Relaxed structures: Pm-3m SrMg(111) on Fm-3m Cu(111)

3 cells of SrMg(111) on 16 of Cu(111), with [11-2] along [10-1]; the film is strained by −1.4% and −1.4% in the plane and +0.3% along its normal. The learned potential PET-MAD placed the film on the substrate, for up to three pairs of terminations. DFT then relaxed up to 6 Å on each side of the interface, with the rest of the substrate held and the rest of the film rigid, and the same atoms of each slab alone.

The interface (96 Cu, 15 Mg and 15 Sr atoms), relaxed in r2SCAN+rVV10:
126
Lattice="10.0957 0 0 -5.0479 8.7432 0 0 0 38.4" pbc="T T F"
Cu 1.262 0.724 7.645
Cu 3.787 0.724 7.645
Cu 6.31 0.724 7.645
Cu 8.834 0.724 7.645
Cu 0.001 2.909 7.645
Cu 2.524 2.909 7.645
Cu 5.048 2.909 7.645
Cu 7.572 2.909 7.645
Cu -1.261 5.095 7.645
Cu 1.262 5.095 7.645
Cu 3.786 5.095 7.645
Cu 6.31 5.095 7.645
Cu -2.523 7.281 7.645
Cu 0.001 7.281 7.645
Cu 2.525 7.281 7.645
Cu 5.048 7.281 7.645
Cu 0 1.452 9.673
Cu 2.524 1.452 9.673
Cu 5.048 1.452 9.673
Cu 7.572 1.452 9.673
Cu -1.262 3.638 9.673
Cu 1.262 3.638 9.673
Cu 3.786 3.638 9.673
Cu 6.31 3.638 9.673
Cu -2.524 5.824 9.673
Cu 0 5.824 9.673
Cu 2.524 5.824 9.673
Cu 5.048 5.824 9.673
Cu -3.786 8.009 9.673
Cu -1.262 8.009 9.673
Cu 1.262 8.009 9.673
Cu 3.786 8.009 9.673
Cu 0.005 0.002 11.705
Cu 2.529 0.002 11.705
Cu 5.053 0.002 11.705
Cu 7.577 0.002 11.705
Cu -1.257 2.188 11.705
Cu 1.267 2.188 11.705
Cu 3.791 2.188 11.705
Cu 6.315 2.188 11.705
Cu -2.519 4.374 11.705
Cu 0.005 4.374 11.705
Cu 2.529 4.374 11.705
Cu 5.053 4.374 11.705
Cu -3.781 6.559 11.705
Cu -1.257 6.559 11.705
Cu 1.267 6.559 11.705
Cu 3.791 6.559 11.705
Cu 1.278 0.732 13.746
Cu -1.255 5.094 13.744
Cu 3.79 5.106 13.748
Cu 6.317 5.092 13.738
Cu -2.505 7.288 13.736
Cu 5.05 7.295 13.739
Cu 3.799 0.739 13.763
Cu 6.318 0.732 13.776
Cu 8.838 0.737 13.763
Cu 0.013 2.921 13.764
Cu 2.524 2.918 13.767
Cu 5.05 2.912 13.76
Cu 7.584 2.909 13.761
Cu 1.273 5.094 13.762
Cu 0.017 7.286 13.756
Cu 2.523 7.287 13.763
Cu 0.052 1.462 15.787
Cu 2.551 1.463 15.824
Cu 5.088 1.452 15.846
Cu -1.229 3.635 15.824
Cu 6.341 3.61 15.787
Cu 3.787 3.655 15.793
Cu -2.52 5.817 15.759
Cu 0.022 5.793 15.781
Cu 2.541 5.815 15.823
Cu 5.076 5.838 15.761
Cu -3.748 7.994 15.756
Cu -1.217 8.028 15.782
Cu 1.279 8.019 15.846
Cu 3.782 8.012 15.797
Cu 7.592 1.439 15.853
Cu 1.286 3.633 15.89
Cu 5.1 4.386 17.739
Cu -1.256 6.54 17.723
Cu -4.987 8.704 17.733
Cu -1.168 2.107 17.821
Cu 3.865 2.251 17.828
Cu -2.519 4.403 17.81
Cu 1.211 6.535 17.811
Cu 3.877 6.543 17.822
Cu -2.508 8.679 17.806
Cu -3.748 6.545 17.886
Cu 5.047 0.003 17.968
Cu 1.337 2.146 17.985
Cu 6.38 2.199 17.98
Cu 0.001 4.349 17.984
Cu 2.573 4.395 17.994
Cu 2.567 8.693 17.977
Mg 3.179 1.115 19.961
Mg 8.22 3.232 19.962
Mg 2.5 6.545 19.963
Mg 6.319 0.714 20.326
Mg 1.264 3.637 20.338
Sr 9.944 0.26 20.62
Sr 4.895 4.093 20.632
Sr -0.957 6.549 20.616
Mg 6.302 6.551 22.656
Sr 3.047 0.924 23.393
Sr 8.095 3.424 23.392
Sr 2.691 6.544 23.391
Mg 9.773 0.54 24.649
Mg 4.723 3.826 24.618
Mg -0.649 6.557 24.646
Sr 6.293 0.718 25.878
Sr 1.245 3.632 25.878
Sr 6.293 6.547 25.878
Mg 2.933 0.721 27.222
Mg 7.98 3.635 27.222
Mg 2.932 6.55 27.222
Sr 9.661 0.719 28.352
Sr 4.613 3.633 28.352
Sr -0.435 6.548 28.352
Mg 6.296 0.721 29.365
Mg 1.248 3.635 29.365
Mg 6.296 6.55 29.365
Sr 2.93 0.718 30.802
Sr 7.978 3.632 30.802
Sr 2.93 6.546 30.802

The strained slab of Pm-3m SrMg(111) alone (15 Mg and 15 Sr atoms), relaxed in r2SCAN+rVV10:
30
Lattice="10.0957 0 0 -5.0479 8.7432 0 0 0 25.6" pbc="T T F"
Mg 5.904 6.578 7.164
Sr 1.664 6.55 7.416
Mg -1.585 4.96 8.191
Mg -1.582 8.163 8.156
Sr -0.391 0.94 8.566
Sr 4.694 3.464 8.581
Mg 6.139 0.462 9.817
Mg 1.079 3.912 9.837
Mg -3.583 6.571 10.065
Mg -0.443 6.557 10.919
Sr 3.113 6.557 11.091
Sr 2.856 0.918 11.184
Sr 7.894 3.466 11.206
Mg 9.689 0.702 12.288
Mg 4.627 3.675 12.322
Sr 6.293 0.734 13.495
Sr 1.245 3.648 13.495
Sr 6.293 6.563 13.495
Mg 2.932 0.737 14.838
Mg 7.98 3.651 14.838
Mg 2.932 6.565 14.838
Sr 9.66 0.735 15.968
Sr 4.612 3.649 15.968
Sr -0.436 6.564 15.968
Mg 6.296 0.737 16.981
Mg 1.248 3.651 16.981
Mg 6.296 6.565 16.981
Sr 2.93 0.734 18.419
Sr 7.978 3.648 18.419
Sr 2.93 6.562 18.419

The interface (96 Cu, 15 Mg and 15 Sr atoms), relaxed in r2SCAN+rVV10:
126
Lattice="10.0957 0 0 -5.0479 8.7432 0 0 0 35.84" pbc="T T F"
Cu 1.262 0.724 6.707
Cu 3.787 0.724 6.707
Cu 6.31 0.724 6.707
Cu 8.834 0.724 6.707
Cu 0.001 2.909 6.707
Cu 2.524 2.909 6.707
Cu 5.048 2.909 6.707
Cu 7.572 2.909 6.707
Cu -1.261 5.095 6.707
Cu 1.262 5.095 6.707
Cu 3.786 5.095 6.707
Cu 6.31 5.095 6.707
Cu -2.523 7.281 6.707
Cu 0.001 7.281 6.707
Cu 2.525 7.281 6.707
Cu 5.048 7.281 6.707
Cu 0 1.452 8.735
Cu 2.524 1.452 8.735
Cu 5.048 1.452 8.735
Cu 7.572 1.452 8.735
Cu -1.262 3.638 8.735
Cu 1.262 3.638 8.735
Cu 3.786 3.638 8.735
Cu 6.31 3.638 8.735
Cu -2.524 5.824 8.735
Cu 0 5.824 8.735
Cu 2.524 5.824 8.735
Cu 5.048 5.824 8.735
Cu -3.786 8.009 8.735
Cu -1.262 8.009 8.735
Cu 1.262 8.009 8.735
Cu 3.786 8.009 8.735
Cu 0.005 0.002 10.767
Cu 2.529 0.002 10.767
Cu 5.053 0.002 10.767
Cu 7.577 0.002 10.767
Cu -1.257 2.188 10.767
Cu 1.267 2.188 10.767
Cu 3.791 2.188 10.767
Cu 6.315 2.188 10.767
Cu -2.519 4.374 10.767
Cu 0.005 4.374 10.767
Cu 2.529 4.374 10.767
Cu 5.053 4.374 10.767
Cu -3.781 6.559 10.767
Cu -1.257 6.559 10.767
Cu 1.267 6.559 10.767
Cu 3.791 6.559 10.767
Cu 3.793 0.735 12.811
Cu 6.32 0.738 12.819
Cu 1.267 0.75 12.827
Cu 0.012 2.909 12.818
Cu 2.547 2.912 12.819
Cu 5.052 2.93 12.827
Cu 7.563 2.907 12.828
Cu -1.239 5.089 12.789
Cu 1.275 5.102 12.809
Cu 3.783 5.093 12.823
Cu 6.315 5.098 12.807
Cu -2.533 7.287 12.794
Cu 0.013 7.306 12.795
Cu 2.549 7.28 12.822
Cu 5.051 7.289 12.82
Cu 8.84 0.731 12.855
Cu 5.065 1.495 14.847
Cu -1.274 3.59 14.831
Cu 1.333 3.618 14.835
Cu -2.449 5.784 14.799
Cu 5.039 5.79 14.837
Cu 0.036 5.886 14.809
Cu -1.293 7.988 14.813
Cu 1.348 8.001 14.831
Cu -3.782 8.067 14.839
Cu 7.595 1.434 14.941
Cu 0.011 1.468 14.935
Cu 2.569 1.456 14.904
Cu 3.815 3.641 14.95
Cu 6.322 3.652 14.909
Cu 2.541 5.802 14.905
Cu 3.832 8.01 14.932
Cu 0.023 4.389 16.64
Cu -3.712 6.539 16.637
Cu 0.024 8.702 16.653
Cu 1.291 2.199 16.939
Cu -2.458 4.392 16.948
Cu 3.855 6.522 16.932
Cu 6.329 2.159 16.952
Cu -1.219 6.548 17.012
Cu 1.27 6.549 16.962
Cu -2.468 8.698 16.964
Cu 0.054 0.013 17.065
Cu -1.25 2.182 17.083
Cu 3.8 2.171 17.061
Cu 5.109 4.339 17.083
Cu 2.579 4.378 17.067
Cu 2.58 8.701 17.062
Mg 2.584 6.608 19.248
Sr 5.296 0.337 19.28
Mg 1.975 1.112 19.251
Mg 7.029 3.316 19.253
Sr 0.265 4.089 19.267
Sr 6.015 6.586 19.264
Sr 3.863 3.672 20.944
Sr 8.906 0.765 20.962
Sr -1.205 6.576 21.44
Mg 5.563 0.807 22.584
Mg 0.512 3.576 22.571
Mg 5.437 6.558 22.569
Sr 2.168 0.725 23.384
Sr 7.213 3.666 23.398
Sr 2.141 6.569 23.384
Mg 8.893 0.748 24.762
Mg 3.845 3.662 24.762
Mg -1.203 6.576 24.762
Sr 5.527 0.746 25.914
Sr 0.479 3.661 25.914
Sr 5.527 6.575 25.914
Mg 2.165 0.745 27.33
Mg 7.213 3.659 27.33
Mg 2.165 6.574 27.33
Sr 8.896 0.746 28.376
Sr 3.848 3.661 28.376
Sr -1.2 6.575 28.376
Mg 5.53 0.746 29.212
Mg 0.482 3.66 29.212
Mg 5.53 6.575 29.212

The strained slab of Pm-3m SrMg(111) alone (15 Mg and 15 Sr atoms), relaxed in r2SCAN+rVV10:
30
Lattice="10.0957 0 0 -5.0479 8.7432 0 0 0 24" pbc="T T F"
Sr 5.53 0.753 6.704
Sr 0.479 3.673 6.704
Sr 5.535 6.582 6.704
Mg 2.162 0.751 8.185
Mg 7.21 3.664 8.19
Mg 2.164 6.579 8.185
Sr 8.899 0.757 9.228
Sr 3.849 3.672 9.228
Sr -1.197 6.588 9.23
Mg 5.539 0.766 10.271
Mg 0.488 3.678 10.271
Mg 5.537 6.591 10.271
Sr 2.171 0.76 11.693
Sr 7.219 3.675 11.695
Sr 2.17 6.59 11.693
Mg 8.903 0.763 12.83
Mg 3.855 3.677 12.83
Mg -1.193 6.591 12.83
Sr 5.537 0.761 13.982
Sr 0.489 3.676 13.982
Sr 5.537 6.59 13.982
Mg 2.175 0.76 15.398
Mg 7.223 3.674 15.398
Mg 2.175 6.589 15.398
Sr 8.906 0.761 16.444
Sr 3.858 3.676 16.444
Sr -1.19 6.59 16.444
Mg 5.54 0.761 17.28
Mg 0.492 3.675 17.28
Mg 5.54 6.59 17.28
